Relaxed crystal structures

CdFeCl4 (P-42c), relaxed in r2SCAN+U+rVV10:
{"group": "P-42c", "cell": {"a": 5.316, "c": 11.441}, "sites": [["Cd", "2e", 0, 0, 0], ["Fe", "2b", 0.5, 0, 0.25], ["Cl", "8n", 0.2622, 0.2668, 0.6292]]}

RbFeCl4 (Pnma), relaxed in r2SCAN+U+rVV10:
{"group": "Pnma", "cell": {"a": 10.958, "b": 7.025, "c": 9.267}, "sites": [["Rb", "4c", 0.1848, 0.25, 0.1882], ["Fe", "4c", 0.0682, 0.25, 0.6886], ["Cl", "4c", 0.2364, 0.25, 0.5585], ["Cl", "4c", 0.4005, 0.25, 0.9421], ["Cl", "8d", 0.0739, -0.0021, 0.8303]]}

LiFeCl4 (P21/c), relaxed in r2SCAN+U+rVV10:
{"group": "P2_1/c", "cell": {"a": 7.047, "b": 6.29, "c": 12.689, "beta": 93.22}, "sites": [["Li", "4e", 0.1434, 0.0069, 0.3683], ["Fe", "4e", 0.2992, 0.1799, 0.6009], ["Cl", "4e", 0.0648, 0.1744, 0.1881], ["Cl", "4e", 0.1861, 0.645, 0.0645], ["Cl", "4e", 0.3119, 0.1759, 0.9438], ["Cl", "4e", 0.4282, 0.681, 0.8075]]}

KFeCl4 (Pnna), relaxed in r2SCAN+U+rVV10:
{"group": "Pnna", "cell": {"a": 7.296, "b": 9.642, "c": 9.531}, "sites": [["K", "4d", 0.1787, 0.25, 0.25], ["Fe", "4c", 0.25, 0, 0.6838], ["Cl", "8e", 0.0086, 0.0455, 0.8165], ["Cl", "8e", 0.1675, 0.679, 0.9468]]}

CsFeCl4 (Pnma), relaxed in r2SCAN+U+rVV10:
{"group": "Pnma", "cell": {"a": 11.643, "b": 7.02, "c": 9.254}, "sites": [["Cs", "4c", 0.1796, 0.25, 0.173], ["Fe", "4c", 0.0726, 0.25, 0.6926], ["Cl", "4c", 0.2281, 0.25, 0.5567], ["Cl", "4c", 0.4111, 0.25, 0.9311], ["Cl", "8d", 0.0824, -0.0013, 0.8353]]}

AgFe2Cl6 (C2), relaxed in r2SCAN+U+rVV10:
{"group": "C2", "cell": {"a": 12.6, "b": 11.299, "c": 6.466, "beta": 101.04}, "sites": [["Ag", "2a", 0, 0, 0], ["Ag", "2b", 0, 0.2089, 0.5], ["Fe", "4c", 0.1932, 0.5227, 0.5431], ["Fe", "4c", 0.2039, 0.7031, 0.0371], ["Cl", "4c", 0.1133, 0.1898, 0.88], ["Cl", "4c", 0.1202, 0.8503, 0.8424], ["Cl", "4c", 0.1289, 0.023, 0.3899], ["Cl", "4c", 0.1296, 0.3669, 0.3615], ["Cl", "4c", 0.1326, 0.6844, 0.3548], ["Cl", "4c", 0.1341, 0.5258, 0.8502]]}

Na2FeCl4 (Pbam), relaxed in r2SCAN+U+rVV10:
{"group": "Pbam", "cell": {"a": 6.839, "b": 11.583, "c": 3.801}, "sites": [["Na", "4g", 0.0854, 0.3218, 0], ["Fe", "2b", 0, 0, 0.5], ["Cl", "4g", 0.2367, 0.0466, 0], ["Cl", "4h", 0.1213, 0.8036, 0.5]]}

Rb3FeCl5 (I422), relaxed in r2SCAN+U+rVV10:
{"group": "I422", "cell": {"a": 8.626, "c": 14.311}, "sites": [["Rb", "2a", 0, 0, 0], ["Rb", "2b", 0, 0, 0.5], ["Rb", "8j", 0.1579, 0.6579, 0.25], ["Fe", "4c", 0, 0.5, 0], ["Cl", "4e", 0, 0, 0.2437], ["Cl", "16k", 0.1448, 0.3452, 0.4021]]}

Li2FeCl4 (Imma), relaxed in r2SCAN+U+rVV10:
{"group": "Imma", "cell": {"a": 7.297, "b": 7.405, "c": 10.161}, "sites": [["Li", "4c", 0.25, 0.25, 0.25], ["Li", "4e", 0, 0.25, 0.6356], ["Fe", "4a", 0, 0, 0], ["Cl", "8h", 0, 0.0144, 0.2387], ["Cl", "8i", 0.2356, 0.25, 0.0004]]}
